Relaxed surfaces of Ba2NiWO6 (Fm-3m)

Miller indices refer to the conventional cell with roughly a = 8.1 Å. A slab's termination, or an adsorbate's site, needn't be the most stable one. Unless it was free, the lattice is the bulk crystal's, which may come from another functional.

A (111) slab with H added as an adsorbate (8 Ba, 1 H, 4 Ni, 24 O and 4 W atoms, net moment 1 μB), relaxed in r2SCAN+U with the first 11 atoms held:
41
Lattice="5.7184 0 0 0 9.9045 0 0 0 25.1381" pbc="T T F"
Ni 5.713 9.89 7.293
O 5.71 1.739 7.757
Ba 5.715 6.502 7.792
O 1.496 9.016 7.789
O 4.2 9.03 7.784
Ba 2.855 1.758 7.901
O 1.351 4.079 7.908
O 4.361 4.082 7.91
O 2.858 6.716 7.927
W 5.714 3.352 8.891
W 2.854 8.203 8.978
O 1.358 2.472 10.09
O 4.337 2.478 10.075
Ba 2.855 4.917 10.1
O 5.706 4.896 10.077
O 1.471 7.492 10.082
O 4.246 7.504 10.087
O 2.846 9.867 10.052
Ba 0 0.034 10.355
Ni 2.853 1.666 11.336
Ni 5.717 6.615 11.327
Ba 5.698 3.285 12.321
Ba 2.89 8.32 12.447
O 1.458 5.684 12.489
O 4.353 0.84 12.564
O 2.866 3.366 12.63
O 4.224 5.738 12.55
O 0.097 8.247 12.594
O 1.424 0.798 12.65
W 2.809 5.045 13.655
W 5.706 0.009 13.752
O 2.747 6.621 14.624
Ba 2.873 1.626 14.798
O 1.474 4.249 14.838
Ba 5.62 6.731 14.81
O 4.412 9.134 14.777
O 0.025 1.655 14.95
O 4.174 4.316 14.897
H 2.132 8.499 15.044
O 1.464 9.204 15.063
Ni 5.668 3.397 15.369

A (111) slab with H added as an adsorbate (8 Ba, 1 H, 4 Ni, 24 O and 4 W atoms, net moment 1 μB), relaxed in r2SCAN+U with the first 11 atoms held:
41
Lattice="5.7184 0 0 0 9.9045 0 0 0 25.1381" pbc="T T F"
Ni 5.713 9.89 7.293
O 5.71 1.739 7.757
Ba 5.715 6.502 7.792
O 1.496 9.016 7.789
O 4.2 9.03 7.784
Ba 2.855 1.758 7.901
O 1.351 4.079 7.908
O 4.361 4.082 7.91
O 2.858 6.716 7.927
W 5.714 3.352 8.891
W 2.854 8.203 8.978
O 2.845 9.864 10.036
O 1.368 2.478 10.066
O 4.333 2.493 10.083
O 0.004 4.902 10.081
Ba 2.847 4.92 10.062
O 1.492 7.474 10.108
O 4.267 7.509 10.058
Ba 5.704 0.028 10.345
Ni 2.837 1.628 11.314
Ni 0.022 6.637 11.327
Ba 0.009 3.247 12.31
O 4.173 5.802 12.419
O 1.361 0.828 12.54
O 4.316 0.815 12.537
O 0.014 8.312 12.553
Ba 2.852 8.35 12.553
O 2.746 3.359 12.721
O 1.384 5.658 12.694
W 2.991 5.063 13.617
W 5.71 0.014 13.766
O 4.341 4.29 14.679
O 2.823 6.496 14.744
O 4.37 9.103 14.714
O 1.357 9.182 14.741
Ba 2.888 1.541 14.787
O 5.631 1.597 14.793
Ba 0.067 6.792 14.866
Ni 0.11 3.381 15.32
O 1.798 4.172 15.359
H 2.237 4.591 16.106

A (111) slab with H added as an adsorbate (8 Ba, 1 H, 4 Ni, 24 O and 4 W atoms, net moment 1 μB), relaxed in r2SCAN+U with the first 11 atoms held:
41
Lattice="5.7184 0 0 0 9.9045 0 0 0 25.1381" pbc="T T F"
Ni 5.713 9.89 7.293
O 5.71 1.739 7.757
Ba 5.715 6.502 7.792
O 1.496 9.016 7.789
O 4.2 9.03 7.784
Ba 2.855 1.758 7.901
O 1.351 4.079 7.908
O 4.361 4.082 7.91
O 2.858 6.716 7.927
W 5.714 3.352 8.891
W 2.854 8.203 8.978
O 1.363 2.455 10.067
O 4.347 2.454 10.067
Ba 2.855 4.917 10.134
O 5.713 4.89 10.075
O 1.464 7.495 10.081
O 4.251 7.5 10.071
O 2.851 9.858 10.085
Ba 5.711 0.065 10.315
Ni 2.858 1.678 11.325
Ni 5.711 6.548 11.301
Ba 5.711 3.316 12.32
O 2.86 3.341 12.517
O 1.464 5.737 12.519
O 4.235 5.735 12.509
Ba 2.852 8.174 12.536
O 5.698 8.276 12.506
O 1.316 0.865 12.702
O 4.39 0.864 12.687
W 2.849 4.953 13.692
W 5.714 9.687 13.695
Ba 2.858 1.563 14.73
O 1.477 4.164 14.749
O 2.858 6.494 14.68
O 1.338 9.042 14.734
O 4.226 4.18 14.759
O 4.358 9.108 14.758
Ba 5.712 6.507 14.871
Ni 5.698 3.195 15.329
O 0.051 1.329 15.382
H 0.021 0.75 16.152

A (111) slab with H added as an adsorbate (8 Ba, 1 H, 4 Ni, 24 O and 4 W atoms, net moment 1 μB), relaxed in r2SCAN+U with the first 11 atoms held:
41
Lattice="5.7184 0 0 0 9.9045 0 0 0 25.1381" pbc="T T F"
Ni 5.713 9.89 7.293
O 5.71 1.739 7.757
Ba 5.715 6.502 7.792
O 1.496 9.016 7.789
O 4.2 9.03 7.784
Ba 2.855 1.758 7.901
O 1.351 4.079 7.908
O 4.361 4.082 7.91
O 2.858 6.716 7.927
W 5.714 3.352 8.891
W 2.854 8.203 8.978
O 1.37 2.467 10.07
O 4.34 2.468 10.071
Ba 2.856 4.932 10.104
O 5.713 4.886 10.101
O 1.469 7.487 10.08
O 4.246 7.484 10.071
O 2.86 9.856 10.062
Ba 0.001 0.042 10.351
Ni 2.862 1.621 11.317
Ni 5.712 6.614 11.364
Ba 5.713 3.252 12.312
Ba 2.871 8.278 12.441
O 2.861 3.395 12.546
O 5.699 8.325 12.495
O 1.4 0.812 12.598
O 4.368 0.85 12.628
O 1.486 5.807 12.608
O 4.213 5.777 12.63
W 2.818 4.891 13.676
W 0.018 9.804 13.781
O 1.456 4.152 14.742
O 1.392 8.935 14.672
O 4.353 9.051 14.72
Ba 2.842 1.455 14.804
O 4.139 4.241 14.854
Ba 5.653 6.584 14.879
O 0.135 1.397 14.962
O 2.835 6.527 14.977
H 2.638 7.481 14.976
Ni 5.622 3.205 15.245

A (111) slab with H added as an adsorbate (8 Ba, 1 H, 4 Ni, 24 O and 4 W atoms, net moment 1 μB), relaxed in r2SCAN+U with the first 11 atoms held:
41
Lattice="5.7184 0 0 0 9.9045 0 0 0 25.1381" pbc="T T F"
Ni 5.713 9.89 7.293
O 5.71 1.739 7.757
Ba 5.715 6.502 7.792
O 1.496 9.016 7.789
O 4.2 9.03 7.784
Ba 2.855 1.758 7.901
O 1.351 4.079 7.908
O 4.361 4.082 7.91
O 2.858 6.716 7.927
W 5.714 3.352 8.891
W 2.854 8.203 8.978
O 1.367 2.466 10.072
O 4.337 2.469 10.071
Ba 2.854 4.932 10.104
O 5.712 4.887 10.1
O 1.467 7.489 10.079
O 4.244 7.485 10.073
O 2.859 9.857 10.06
Ba 5.717 0.04 10.35
Ni 2.857 1.621 11.316
Ni 5.704 6.614 11.362
Ba 5.701 3.252 12.311
Ba 2.867 8.278 12.444
O 5.693 8.324 12.501
O 1.4 0.806 12.594
O 4.366 0.851 12.624
O 2.847 3.392 12.554
O 1.473 5.805 12.596
O 4.201 5.771 12.626
W 2.794 4.898 13.674
W 0.014 9.809 13.78
O 1.432 4.162 14.737
O 1.385 8.936 14.679
O 4.35 9.062 14.721
Ba 2.833 1.459 14.802
O 4.115 4.258 14.867
O 2.818 6.551 14.948
Ba 5.606 6.588 14.874
O 0.133 1.411 14.95
H 2.527 7.483 14.953
Ni 5.598 3.218 15.241

A (111) slab with H added as an adsorbate (8 Ba, 1 H, 4 Ni, 24 O and 4 W atoms, net moment 1 μB), relaxed in r2SCAN+U with the first 11 atoms held:
41
Lattice="5.7184 0 0 0 9.9045 0 0 0 25.1381" pbc="T T F"
Ni 5.713 9.89 7.293
O 5.71 1.739 7.757
Ba 5.715 6.502 7.792
O 1.496 9.016 7.789
O 4.2 9.03 7.784
Ba 2.855 1.758 7.901
O 1.351 4.079 7.908
O 4.361 4.082 7.91
O 2.858 6.716 7.927
W 5.714 3.352 8.891
W 2.854 8.203 8.978
O 1.361 2.468 10.084
O 4.342 2.461 10.074
Ba 2.854 4.916 10.138
O 5.697 4.897 10.074
O 1.461 7.504 10.079
O 4.242 7.508 10.096
O 2.853 9.868 10.053
Ba 0.016 0.037 10.33
Ni 2.84 1.667 11.319
Ni 5.705 6.596 11.351
Ba 5.693 3.327 12.314
Ba 2.856 8.248 12.449
O 1.448 5.697 12.45
O 1.427 0.763 12.628
O 4.393 0.799 12.602
O 2.888 3.347 12.599
O 4.216 5.752 12.592
O 0.072 8.302 12.617
W 2.752 5.008 13.709
W 5.664 9.898 13.744
O 2.646 6.625 14.635
O 1.396 4.171 14.723
O 4.376 9.095 14.748
Ba 2.784 1.634 14.792
O 0.092 1.484 14.889
O 4.066 4.345 14.946
Ba 5.551 6.622 14.853
H 2.029 8.338 14.971
O 1.419 9.101 14.952
Ni 5.533 3.29 15.251

A (111) slab (8 Ba, 4 Ni, 24 O and 4 W atoms), relaxed in r2SCAN+U with the first 11 atoms held:
40
Lattice="5.7184 0 0 0 9.9045 0 0 0 25.1381" pbc="T T F"
Ni 5.713 9.89 7.293
O 5.71 1.739 7.757
Ba 5.715 6.502 7.792
O 1.496 9.016 7.789
O 4.2 9.03 7.784
Ba 2.855 1.758 7.901
O 1.351 4.079 7.908
O 4.361 4.082 7.91
O 2.858 6.716 7.927
W 5.714 3.352 8.891
W 2.854 8.203 8.978
O 2.852 9.86 10.045
O 1.365 2.475 10.068
O 4.344 2.477 10.07
Ba 2.855 4.918 10.098
O 5.713 4.899 10.085
O 1.467 7.489 10.089
O 4.245 7.492 10.084
Ba 5.713 0.039 10.331
Ni 2.855 1.652 11.319
Ni 5.712 6.603 11.318
Ba 5.714 3.264 12.304
Ba 2.852 8.288 12.538
O 1.365 0.826 12.567
O 4.343 0.83 12.57
O 2.857 3.345 12.593
O 1.465 5.717 12.552
O 4.243 5.715 12.552
O 5.711 8.309 12.552
W 2.851 5 13.66
W 5.712 9.855 13.745
Ba 2.852 1.544 14.737
O 2.854 6.488 14.71
O 1.343 9.123 14.726
O 4.356 9.13 14.727
O 1.499 4.179 14.847
Ba 5.707 6.702 14.839
O 0.001 1.561 14.884
O 4.202 4.182 14.857
Ni 5.708 3.315 15.343
